Relaxed crystal structures

Ra2Sc2O5 (Ima2), relaxed in r2SCAN:
{"group": "Ima2", "cell": {"a": 16.3, "b": 6.165, "c": 6.074}, "sites": [["Ra", "8c", 0.1134, 0.0045, 0.5], ["Sc", "4a", 0, 0, 0.0014], ["Sc", "4b", 0.25, 0.9417, 0.9934], ["O", "8c", 0.992, 0.2523, 0.251], ["O", "8c", 0.1359, 0.0547, 0.0089], ["O", "4b", 0.25, 0.7892, 0.7134]]}

Ra2Sc2O5 (Pbcm), no spin, relaxed in r2SCAN:
{"group": "Pbcm", "cell": {"a": 6.074, "b": 12.328, "c": 16.302}, "sites": [["Ra", "8e", 0.5023, 0.0022, 0.1134], ["Ra", "8e", -0.0012, 0.2477, 0.1134], ["Sc", "4a", 0, 0, 0], ["Sc", "4c", 0.5014, 0.25, 0], ["Sc", "4d", 0.9917, 0.4709, 0.25], ["Sc", "4d", 0.4918, 0.2791, 0.25], ["O", "4d", 0.7117, 0.3946, 0.25], ["O", "4d", 0.2119, 0.3555, 0.25], ["O", "8e", 0.0074, 0.5273, 0.1359], ["O", "8e", 0.5064, 0.2227, 0.1358], ["O", "8e", 0.2499, 0.1254, 0.9932], ["O", "8e", 0.7499, 0.1246, 0.9908]]}

Ra2Sc2O5 (I4/mmm), no spin, relaxed in r2SCAN:
{"group": "I4/mmm", "cell": {"a": 8.631, "c": 16.361}, "sites": [["Ra", "4e", 0, 0, 0.1365], ["Ra", "4e", 0, 0, 0.3596], ["Ra", "8g", 0, 0.5, 0.135], ["Sc", "8h", 0.223, 0.223, 0], ["Sc", "8f", 0.25, 0.25, 0.25], ["O", "8i", 0.2621, 0, 0], ["O", "16m", 0.2761, 0.2761, 0.1149], ["O", "16n", 0, 0.2498, 0.2414]]}

Ra5Sc4O11 (Pc), no spin, relaxed in r2SCAN:
{"group": "Pc", "cell": {"a": 20.007, "b": 6.003, "c": 5.976, "beta": 98.82}, "sites": [["Ra", "2a", 0.1021, 0.7533, 0.549], ["Ra", "2a", 0.3379, 0.7504, 0.6323], ["Ra", "2a", 0.9065, 0.7504, 0.4494], ["Ra", "2a", 0.6961, 0.7509, 0.3413], ["Ra", "2a", 0.4911, 0.7526, 0.2348], ["Sc", "2a", 0.0083, 0.7519, 0.0015], ["Sc", "2a", 0.223, 0.6961, 0.0914], ["Sc", "2a", 0.8047, 0.7491, 0.8971], ["Sc", "2a", 0.573, 0.7479, 0.7781], ["O", "2a", 0.0092, 0.0017, 0.2504], ["O", "2a", 0.014, 0.5, 0.2542], ["O", "2a", 0.1293, 0.7886, 0.068], ["O", "2a", 0.2346, 0.5579, 0.803], ["O", "2a", 0.315, 0.8372, 0.1838], ["O", "2a", 0.902, 0.7446, 0.9472], ["O", "2a", 0.783, 0, 0.136], ["O", "2a", 0.7816, 0.5, 0.1352], ["O", "2a", 0.5855, 0, 0.0345], ["O", "2a", 0.587, 0.4999, 0.0352], ["O", "2a", 0.4733, 0.7436, 0.7291]]}

Ra5Sc4O11 (Cc), relaxed in r2SCAN:
{"group": "Cc", "cell": {"a": 38.652, "b": 6.131, "c": 6.04, "beta": 90.29}, "sites": [["Ra", "4a", 0.9557, 0.7477, 0.495], ["Ra", "4a", 0.0517, 0.7559, 0.4982], ["Ra", "4a", 0.1691, 0.7546, 0.4976], ["Ra", "4a", 0.2652, 0.7434, 0.5022], ["Ra", "4a", 0.3817, 0.746, 0.475], ["Sc", "4a", 0.0018, 0.752, 0.9985], ["Sc", "4a", 0.1112, 0.69, 0.9873], ["Sc", "4a", 0.2167, 0.7516, 0.0014], ["Sc", "4a", 0.3237, 0.8056, 0.9915], ["O", "4a", 0.9478, 0.7345, 0.0006], ["O", "4a", 0.0014, 0.0026, 0.2472], ["O", "4a", 0.0053, 0.4994, 0.2489], ["O", "4a", 0.0639, 0.8047, 0.0103], ["O", "4a", 0.1116, 0.5553, 0.6952], ["O", "4a", 0.1604, 0.7995, 0.0083], ["O", "4a", 0.2209, 0.0024, 0.2504], ["O", "4a", 0.215, 0.4978, 0.2502], ["O", "4a", 0.2755, 0.7047, 0.0089], ["O", "4a", 0.328, 0.9531, 0.7054], ["O", "4a", 0.3691, 0.6612, 0.035]]}

Ra5Sc4O11 (I4/mmm), relaxed in r2SCAN:
{"group": "I4/mmm", "cell": {"a": 4.191, "c": 39.117}, "sites": [["Ra", "2b", 0, 0, 0.5], ["Ra", "4e", 0, 0, 0.3922], ["Ra", "4e", 0, 0, 0.2887], ["Sc", "4e", 0, 0, 0.0505], ["Sc", "4e", 0, 0, 0.1666], ["O", "2a", 0, 0, 0], ["O", "8g", 0, 0.5, 0.059], ["O", "8g", 0, 0.5, 0.1572], ["O", "4e", 0, 0, 0.2165]]}

Ra5Sc4O11 (Cmce), relaxed in r2SCAN:
{"group": "Cmce", "cell": {"a": 37.989, "b": 6.051, "c": 11.999}, "sites": [["Ra", "8f", 0, 0.2601, 0.3738], ["Ra", "16g", 0.107, 0.2604, 0.374], ["Ra", "16g", 0.2137, 0.2568, 0.3778], ["Sc", "16g", 0.0535, 0.2261, 0.1345], ["Sc", "16g", 0.1608, 0.2274, 0.1356], ["O", "8d", 0.0534, 0, 0], ["O", "8d", 0.1617, 0, 0], ["O", "16g", 0.0536, 0.0066, 0.2556], ["O", "16g", 0.1608, 0.0086, 0.2568], ["O", "8f", 0, 0.2938, 0.1045], ["O", "16g", 0.1069, 0.2934, 0.1037], ["O", "16g", 0.2134, 0.2938, 0.1071]]}
